Relaxed structures: Pm-3m BaNbO3(111) on Pnma Tl2BeF4(100)

2 cells of BaNbO3(111) on 1 of Tl2BeF4(100), with [10-1] along [010]; the film is strained by +1.8% and −0.8% in the plane and −0.3% along its normal. The learned potential PET-MAD placed the film on the substrate, for up to three pairs of terminations. DFT then relaxed up to 6 Å on each side of the interface, with the rest of the substrate held and the rest of the film rigid, and the same atoms of each slab alone.

The interface (10 Ba, 10 Be, 40 F, 10 Nb, 30 O and 20 Tl atoms), relaxed in r2SCAN+rVV10:
120
Lattice="5.7316 0 0 0 10.1866 0 0 0 44.8" pbc="T T F"
Tl 4.237 3.011 6.555
F 4.297 6.344 7.149
F 2.814 1.421 7.91
F 0.285 1.886 7.898
Tl 4.283 8.884 7.932
F 1.147 9.668 8.11
Be 1.417 0.964 8.473
Be 4.277 5.874 8.586
F 4.255 4.3 8.686
F 3.03 6.42 9.349
Tl 1.407 4.274 9.448
F 5.532 6.395 9.363
F 1.444 1.12 10.025
Tl 4.3 1.88 10.374
Tl 1.422 8.328 10.512
F 4.301 9.255 10.861
Tl 4.292 6.07 11.909
F 0.168 3.583 11.988
F 2.7 3.581 11.991
F 1.431 5.744 12.08
Be 4.299 9.357 12.406
Be 1.433 4.264 12.576
F 4.299 0.654 12.907
F 3.027 8.681 12.989
F 5.571 8.681 12.989
Tl 1.433 0.926 13.136
F 1.433 4.175 14.12
Tl 4.299 3.152 14.29
Tl 1.433 7.035 14.491
F 4.299 6.012 14.662
Tl 4.299 9.261 15.646
F 0.161 1.505 15.793
F 2.705 1.505 15.793
F 1.433 9.533 15.874
Be 4.299 5.923 16.205
Be 1.433 0.83 16.375
F 4.299 4.439 16.706
F 3.027 6.598 16.788
F 5.571 6.598 16.788
Tl 1.433 4.167 16.935
F 1.433 0.918 17.919
Tl 4.299 1.942 18.089
Tl 1.433 8.245 18.29
F 4.299 9.268 18.461
Tl 4.299 6.019 19.445
F 0.161 3.588 19.591
F 2.705 3.588 19.591
F 1.433 5.747 19.673
Be 4.299 9.357 20.004
Be 1.422 4.269 20.146
F 4.162 0.666 20.467
Tl 1.538 1.136 20.595
F 3.082 8.579 20.559
F 5.623 8.813 20.602
F 1.391 4.241 21.681
Tl 1.447 7.031 22.106
Tl 4.984 0.364 23.217
Tl 2.797 3.497 23.543
F 2.087 0.727 23.885
F 5.731 3.012 24.208
F 1.035 8.643 24.241
Tl 4.42 6.496 24.417
F 3.521 9.007 24.707
Be 2.125 9.618 24.679
Tl 1.56 6.185 25.578
Be 0.145 3.032 25.667
F 1.717 2.806 26.098
F 1.716 9.938 26.247
F 5.104 4.191 26.417
F 5.365 1.746 26.465
Nb 1.484 1.3 27.621
Nb 4.471 6.345 27.587
O 3.019 5.458 28.529
O 4.393 8.027 28.456
O 2.98 0.536 28.571
O 0.155 5.558 28.634
Ba 1.568 8.129 28.579
O 0.217 0.385 28.685
O 1.479 2.915 28.708
Ba 4.364 2.978 28.673
Nb 4.401 9.77 29.738
Nb 1.554 4.659 29.757
O 4.418 1.267 30.947
O 1.581 6.373 30.922
O 0.099 8.86 30.929
O 2.955 8.897 30.909
Ba 1.547 1.254 31.044
O 0.106 3.821 30.962
O 2.993 3.801 30.958
Ba 4.423 6.344 31.02
Nb 4.419 2.949 32.116
Nb 1.547 8.052 32.101
O 0.118 2.102 33.286
O 2.984 2.102 33.286
Ba 1.551 4.649 33.286
O 4.417 4.649 33.286
O 0.118 7.196 33.286
O 2.984 7.196 33.286
O 1.551 9.742 33.286
Ba 4.417 9.742 33.286
Nb 1.554 1.253 34.544
Nb 4.42 6.346 34.544
O 3.015 0.478 35.544
O 0.149 5.571 35.544
O 0.168 0.351 35.561
O 1.489 2.887 35.582
O 3.034 5.444 35.561
O 4.354 7.98 35.582
Ba 4.416 2.96 35.85
Ba 1.55 8.053 35.85
Nb 1.56 4.679 37.054
Nb 4.426 9.772 37.054
O 4.643 1.212 37.881
O 2.825 3.645 37.886
O 0.019 4.084 37.855
O 1.777 6.305 37.881
O 5.691 8.738 37.886
O 2.885 9.178 37.855
Ba 1.587 1.297 38.227
Ba 4.453 6.391 38.227

The slab of Pnma Tl2BeF4(100) alone (10 Be, 40 F and 20 Tl atoms), relaxed in r2SCAN+rVV10:
70
Lattice="5.7316 0 0 0 10.1866 0 0 0 33.6" pbc="T T F"
Tl 4.237 3.011 7.048
F 4.297 6.344 7.641
F 2.814 1.421 8.403
F 0.285 1.886 8.391
Tl 4.283 8.884 8.424
F 1.147 9.668 8.603
Be 1.417 0.964 8.966
Be 4.277 5.874 9.079
F 4.255 4.3 9.178
F 3.03 6.42 9.842
Tl 1.407 4.274 9.941
F 5.532 6.395 9.855
F 1.444 1.12 10.518
Tl 4.3 1.88 10.867
Tl 1.422 8.328 11.005
F 4.301 9.255 11.353
Tl 4.292 6.07 12.402
F 0.168 3.583 12.48
F 2.7 3.581 12.484
F 1.431 5.744 12.573
Be 4.299 9.357 12.899
Be 1.433 4.264 13.069
F 4.299 0.654 13.4
F 3.027 8.681 13.482
F 5.571 8.681 13.482
Tl 1.433 0.926 13.628
F 1.433 4.175 14.612
Tl 4.299 3.152 14.783
Tl 1.433 7.035 14.984
F 4.299 6.012 15.155
Tl 4.299 9.261 16.139
F 0.161 1.505 16.285
F 2.705 1.505 16.285
F 1.433 9.533 16.367
Be 4.299 5.923 16.698
Be 1.433 0.83 16.868
F 4.299 4.439 17.199
F 3.027 6.598 17.281
F 5.571 6.598 17.281
Tl 1.433 4.167 17.427
F 1.433 0.918 18.411
Tl 4.299 1.942 18.582
Tl 1.433 8.245 18.783
F 4.299 9.268 18.954
Tl 4.299 6.019 19.938
F 0.161 3.588 20.084
F 2.705 3.588 20.084
F 1.433 5.747 20.166
Be 4.299 9.357 20.497
Be 1.433 4.264 20.659
F 4.301 0.647 20.998
F 3.035 8.675 21.089
F 5.561 8.676 21.092
Tl 1.44 0.989 21.156
F 1.429 4.171 22.206
Tl 4.301 3.211 22.493
Tl 1.441 6.982 22.65
F 4.296 6.184 22.919
F 0.187 1.327 23.642
Tl 4.316 9.363 23.589
F 2.694 1.336 23.656
F 1.447 9.42 24.318
Be 1.44 0.806 24.426
Be 4.322 6.021 24.473
F 4.487 4.526 24.832
Tl 1.43 3.811 25.011
F 2.975 6.58 25.046
F 5.527 6.846 25.04
F 1.423 1.296 25.848
Tl 1.479 8.062 26.397

The strained slab of Pm-3m BaNbO3(111) alone (10 Ba, 10 Nb and 30 O atoms), relaxed in r2SCAN+rVV10:
50
Lattice="5.7316 0 0 0 10.1866 0 0 0 24" pbc="T T F"
Nb 1.525 1.306 6.773
Nb 4.391 6.4 6.773
O 0.06 0.414 7.499
O 2.989 0.413 7.5
O 1.526 3.045 7.468
O 0.123 5.507 7.499
O 2.926 5.507 7.499
O 4.392 8.139 7.468
Ba 4.391 3 7.731
Ba 1.525 8.093 7.731
Nb 1.525 4.678 8.769
Nb 4.391 9.772 8.769
O 4.391 1.283 9.912
O 0.088 3.811 9.918
O 2.962 3.811 9.919
O 1.525 6.376 9.912
O 0.096 8.905 9.918
O 2.954 8.905 9.918
Ba 1.525 1.258 10.095
Ba 4.39 6.351 10.095
Nb 4.391 2.964 11.127
Nb 1.525 8.057 11.127
O 0.092 2.111 12.296
O 2.958 2.111 12.296
Ba 1.525 4.657 12.296
O 4.391 4.657 12.296
O 0.092 7.204 12.296
O 2.958 7.204 12.296
O 1.525 9.751 12.296
Ba 4.391 9.751 12.296
Nb 1.528 1.261 13.554
Nb 4.394 6.355 13.554
O 0.142 0.36 14.571
O 2.989 0.487 14.554
O 1.463 2.895 14.591
O 3.008 5.453 14.571
O 0.123 5.58 14.554
O 4.329 7.989 14.591
Ba 4.39 2.968 14.86
Ba 1.524 8.062 14.86
Nb 1.534 4.687 16.064
Nb 4.4 9.781 16.064
O 4.617 1.221 16.891
O 2.799 3.654 16.896
O 5.725 4.093 16.864
O 1.751 6.314 16.891
O 5.665 8.747 16.896
O 2.859 9.186 16.864
Ba 1.561 1.306 17.236
Ba 4.427 6.399 17.236

The interface (10 Ba, 10 Be, 40 F, 10 Nb, 30 O and 20 Tl atoms), relaxed in r2SCAN+rVV10:
120
Lattice="5.7316 0 0 0 10.1866 0 0 0 44.8" pbc="T T F"
Tl 4.237 3.011 6.526
F 4.297 6.344 7.12
F 2.814 1.421 7.881
F 0.285 1.886 7.869
Tl 4.283 8.884 7.902
F 1.147 9.668 8.081
Be 1.417 0.964 8.444
Be 4.277 5.874 8.557
F 4.255 4.3 8.656
F 3.03 6.42 9.32
F 5.532 6.395 9.333
Tl 1.407 4.274 9.419
F 1.444 1.12 9.996
Tl 4.3 1.88 10.345
Tl 1.422 8.328 10.483
F 4.301 9.255 10.832
Tl 4.292 6.07 11.88
F 0.168 3.583 11.959
F 2.7 3.581 11.962
F 1.431 5.744 12.051
Be 4.299 9.357 12.377
Be 1.433 4.264 12.547
F 4.299 0.654 12.878
F 3.027 8.681 12.96
F 5.571 8.681 12.96
Tl 1.433 0.926 13.106
F 1.433 4.175 14.09
Tl 4.299 3.152 14.261
Tl 1.433 7.035 14.462
F 4.299 6.012 14.633
Tl 4.299 9.261 15.617
F 0.161 1.505 15.763
F 2.705 1.505 15.763
F 1.433 9.533 15.845
Be 4.299 5.923 16.176
Be 1.433 0.83 16.346
F 4.299 4.439 16.677
F 3.027 6.598 16.759
F 5.571 6.598 16.759
Tl 1.433 4.167 16.905
F 1.433 0.918 17.889
Tl 4.299 1.942 18.06
Tl 1.433 8.245 18.261
F 4.299 9.268 18.432
Tl 4.299 6.019 19.416
F 0.161 3.588 19.562
F 2.705 3.588 19.562
F 1.433 5.747 19.644
Be 4.299 9.357 19.975
Be 1.433 4.27 20.149
F 4.294 0.634 20.488
Tl 1.428 0.976 20.6
F 3.04 8.643 20.556
F 5.563 8.651 20.554
F 1.437 4.212 21.688
Tl 4.292 3.265 21.893
Tl 1.411 7.043 22.184
F 4.285 6.366 22.741
F 0.149 1.522 23.078
F 2.695 1.544 23.087
Tl 4.279 9.498 23.104
F 1.446 9.584 23.153
Be 1.426 0.868 23.651
F 4.061 4.28 24.236
Be 4.21 5.819 24.165
Tl 1.416 3.986 24.641
F 5.468 6.175 25.023
F 2.993 6.388 24.974
F 1.413 0.986 25.18
Tl 1.243 8.281 25.938
Ba 4.166 6.181 27.418
Ba 1.273 1.417 27.652
O 2.658 3.821 27.919
O 5.595 3.899 27.933
O 1.345 6.322 27.873
O 5.403 8.741 27.896
O 2.581 9.067 27.948
O 4.226 1.174 27.959
Nb 1.288 4.707 28.766
Nb 4.104 9.729 28.761
Ba 4.14 2.943 29.968
Ba 1.24 8.039 29.993
O 5.605 0.347 30.223
O 1.253 2.883 30.219
O 2.696 5.477 30.249
O 5.561 5.528 30.23
O 4.076 7.996 30.247
O 2.717 0.42 30.264
Nb 1.264 1.234 31.285
Nb 4.122 6.34 31.279
Ba 1.258 4.62 32.427
Ba 4.127 9.719 32.431
O 2.669 2.083 32.544
O 5.563 2.064 32.525
O 4.134 4.645 32.532
O 2.698 7.156 32.542
O 5.537 7.176 32.533
O 1.267 9.737 32.542
Nb 4.124 2.935 33.689
Nb 1.258 8.028 33.689
Ba 1.256 1.234 34.759
Ba 4.122 6.327 34.759
O 4.124 1.253 34.898
O 2.694 3.783 34.89
O 5.557 3.783 34.89
O 1.258 6.347 34.898
O 2.691 8.876 34.89
O 5.56 8.876 34.89
Nb 1.258 4.65 36.044
Nb 4.124 9.744 36.044
Ba 4.122 2.97 37.07
Ba 1.256 8.063 37.07
O 2.719 0.396 37.351
O 5.525 0.397 37.354
O 1.257 3.004 37.37
O 2.659 5.491 37.354
O 5.585 5.489 37.351
O 4.123 8.097 37.37
Nb 1.257 1.28 38.06
Nb 4.123 6.373 38.06

The strained slab of Pm-3m BaNbO3(111) alone (10 Ba, 10 Nb and 30 O atoms), relaxed in r2SCAN+rVV10:
50
Lattice="5.7316 0 0 0 10.1866 0 0 0 24" pbc="T T F"
Ba 1.281 1.277 6.857
Ba 4.149 6.363 6.857
O 4.305 1.182 7.096
O 2.555 3.649 7.097
O 5.479 4.006 7.122
O 1.438 6.276 7.096
O 5.413 8.736 7.096
O 2.606 9.107 7.123
Nb 1.264 4.648 7.929
Nb 4.127 9.74 7.928
Ba 4.123 2.933 9.134
Ba 1.255 8.026 9.133
O 5.608 0.332 9.412
O 2.718 0.448 9.432
O 1.2 2.867 9.4
O 2.74 5.426 9.414
O 5.581 5.541 9.429
O 4.063 7.96 9.401
Nb 1.259 1.226 10.475
Nb 4.125 6.319 10.475
Ba 1.259 4.611 11.602
Ba 4.125 9.705 11.602
O 5.558 2.046 11.718
O 2.661 2.084 11.725
O 4.141 4.637 11.723
O 2.692 7.139 11.719
O 5.527 7.177 11.724
O 1.275 9.73 11.723
Nb 4.122 2.925 12.871
Nb 1.257 8.019 12.871
Ba 1.255 1.224 13.942
Ba 4.121 6.317 13.942
O 4.123 1.244 14.081
O 2.692 3.774 14.073
O 5.555 3.773 14.073
O 1.257 6.337 14.081
O 2.689 8.867 14.073
O 5.558 8.867 14.073
Nb 1.257 4.641 15.227
Nb 4.123 9.734 15.227
Ba 4.121 2.961 16.253
Ba 1.255 8.054 16.253
O 2.718 0.386 16.534
O 5.523 0.388 16.536
O 2.658 5.481 16.536
O 5.584 5.48 16.534
O 1.255 2.995 16.553
O 4.121 8.088 16.553
Nb 1.256 1.27 17.243
Nb 4.122 6.364 17.243
